Relaxed surfaces of InNMnNi2 (P-3m1)

Miller indices refer to the conventional cell with roughly a = 5.5 Å, c = 6.8 Å. A slab's termination, or an adsorbate's site, needn't be the most stable one. Unless it was free, the lattice is the bulk crystal's, which may come from another functional.

A (0001) slab (12 In, 12 Mn, 12 N and 24 Ni atoms), relaxed in RPBE with the first 30 atoms held:
60
Lattice="5.5772 0 0 0 9.6781 0 0 0 26.9462" pbc="T T F"
Ni 0 1.584 10.601
Ni 1.389 4.085 10.65
Ni 4.189 4.085 10.65
Ni 2.789 6.423 10.601
Ni 1.4 8.924 10.65
Ni 4.177 8.924 10.65
In 2.789 1.65 10.71
In 0 6.489 10.71
N 0 0.024 11.761
N 2.789 4.863 11.761
Ni 1.365 0.823 12.898
Ni 4.212 0.823 12.898
In 0 3.248 12.857
Ni 2.789 3.264 12.872
Ni 1.424 5.662 12.898
Ni 4.154 5.662 12.898
Ni 0 8.103 12.872
In 2.789 8.087 12.857
N 2.789 1.629 14.048
N 0 6.468 14.048
Mn 2.789 0.039 15.238
Mn 1.396 2.415 15.226
Mn 4.181 2.415 15.226
In 2.789 4.827 15.191
Mn 0 4.878 15.238
Mn 1.392 7.254 15.226
Mn 4.185 7.254 15.226
In 0 9.666 15.191
N 0 3.255 16.367
N 2.789 8.094 16.367
N 2.789 1.592 7.375
N 0 6.431 7.375
In 2.789 4.8 8.053
In 0 9.639 8.053
Mn 2.789 0.026 8.382
Mn 1.428 2.356 8.378
Mn 4.149 2.356 8.378
Mn 0 4.864 8.382
Mn 1.36 7.195 8.378
Mn 4.217 7.195 8.378
N 0 3.22 9.482
N 2.789 8.059 9.482
Ni 0 1.606 17.438
Ni 2.789 6.445 17.438
Ni 1.393 4.117 17.482
Ni 4.184 4.117 17.482
Ni 1.395 8.956 17.482
Ni 4.182 8.956 17.482
In 2.789 1.686 17.569
In 0 6.525 17.569
N 0 0.061 18.688
N 2.789 4.9 18.688
Ni 1.41 0.893 19.611
Ni 4.167 0.893 19.611
Ni 2.789 3.267 19.617
Ni 1.378 5.732 19.611
Ni 4.199 5.732 19.611
Ni 0 8.107 19.617
In 0 3.291 20.109
In 2.789 8.131 20.109

A (0001) slab with O added as an adsorbate (12 In, 12 Mn, 12 N, 24 Ni and 1 O atoms, net moment 1.7 μB), relaxed in RPBE with the first 48 atoms held:
61
Lattice="5.5772 0 0 0 9.6781 0 0 0 26.9462" pbc="T T F"
In 0 3.291 5.587
In 2.789 8.131 5.587
Ni 1.41 0.893 6.085
Ni 4.167 0.893 6.085
Ni 2.789 3.267 6.079
Ni 1.378 5.732 6.085
Ni 4.199 5.732 6.085
Ni 0 8.107 6.079
N 0 0.061 7.008
N 2.789 4.9 7.008
In 2.789 1.686 8.127
In 0 6.525 8.127
Ni 1.393 4.117 8.214
Ni 4.184 4.117 8.214
Ni 1.395 8.956 8.214
Ni 4.182 8.956 8.214
Ni 0 1.606 8.258
Ni 2.789 6.445 8.258
N 0 3.255 9.329
N 2.789 8.094 9.329
Mn 2.789 0.039 10.458
Mn 1.396 2.415 10.47
Mn 4.181 2.415 10.47
In 2.789 4.827 10.505
Mn 0 4.878 10.458
Mn 1.392 7.254 10.47
Mn 4.185 7.254 10.47
In 0 9.666 10.505
N 2.789 1.629 11.648
N 0 6.468 11.648
Ni 1.365 0.823 12.798
Ni 4.212 0.823 12.798
In 0 3.248 12.839
Ni 2.789 3.264 12.825
Ni 1.424 5.662 12.798
Ni 4.154 5.662 12.798
Ni 0 8.103 12.825
In 2.789 8.087 12.839
N 0 0.024 13.936
N 2.789 4.863 13.936
In 2.789 1.65 14.986
Ni 1.389 4.085 15.046
Ni 4.189 4.085 15.046
In 0 6.489 14.986
Ni 1.4 8.924 15.046
Ni 4.177 8.924 15.046
Ni 0 1.584 15.095
Ni 2.789 6.423 15.095
N 2.789 8.081 16.097
N 0 3.236 16.223
Mn 1.429 2.347 17.317
Mn 4.148 2.347 17.317
Mn 0 4.913 17.27
In 2.789 4.784 17.532
Mn 1.417 7.276 17.486
Mn 4.16 7.276 17.486
In 0 9.662 17.455
Mn 2.789 9.553 17.588
N 2.789 1.551 18.3
N 0 6.457 18.315
O 2.789 7.986 18.631

A (0001) slab with CO added as an adsorbate (1 C, 12 In, 12 Mn, 12 N, 24 Ni and 1 O atoms), relaxed in RPBE with the first 42 atoms held:
62
Lattice="5.5772 0 0 0 9.6781 0 0 0 26.9462" pbc="T T F"
N 2.789 1.592 6.125
N 0 6.431 6.125
In 2.789 4.8 6.803
In 0 9.639 6.803
Mn 2.789 0.026 7.132
Mn 1.428 2.356 7.128
Mn 4.149 2.356 7.128
Mn 0 4.864 7.132
Mn 1.36 7.195 7.128
Mn 4.217 7.195 7.128
N 0 3.22 8.232
N 2.789 8.059 8.232
Ni 0 1.584 9.351
Ni 1.389 4.085 9.4
Ni 4.189 4.085 9.4
Ni 2.789 6.423 9.351
Ni 1.4 8.924 9.4
Ni 4.177 8.924 9.4
In 2.789 1.65 9.46
In 0 6.489 9.46
N 0 0.024 10.511
N 2.789 4.863 10.511
Ni 1.365 0.823 11.648
Ni 4.212 0.823 11.648
In 0 3.248 11.607
Ni 2.789 3.264 11.622
Ni 1.424 5.662 11.648
Ni 4.154 5.662 11.648
Ni 0 8.103 11.622
In 2.789 8.087 11.607
N 2.789 1.629 12.798
N 0 6.468 12.798
In 2.789 4.827 13.941
In 0 9.666 13.941
Mn 2.789 0.039 13.988
Mn 1.396 2.415 13.976
Mn 4.181 2.415 13.976
Mn 0 4.878 13.988
Mn 1.392 7.254 13.976
Mn 4.185 7.254 13.976
N 0 3.255 15.117
N 2.789 8.094 15.117
Ni 0 1.596 16.179
In 0 6.516 16.245
Ni 2.789 6.471 16.249
Ni 1.383 8.918 16.237
Ni 4.195 8.918 16.237
In 2.788 1.698 16.318
Ni 1.377 4.143 16.271
Ni 4.201 4.143 16.271
N 0 0.026 17.421
N 2.789 4.929 17.475
Ni 1.408 0.863 18.338
Ni 4.17 0.864 18.338
Ni 2.79 3.289 18.371
Ni 1.316 5.787 18.396
Ni 4.262 5.786 18.396
Ni 0 8.016 18.385
In 0.001 3.171 18.828
In 2.789 8.237 18.777
C 0.001 6.5 19.696
O 0 6.505 20.892
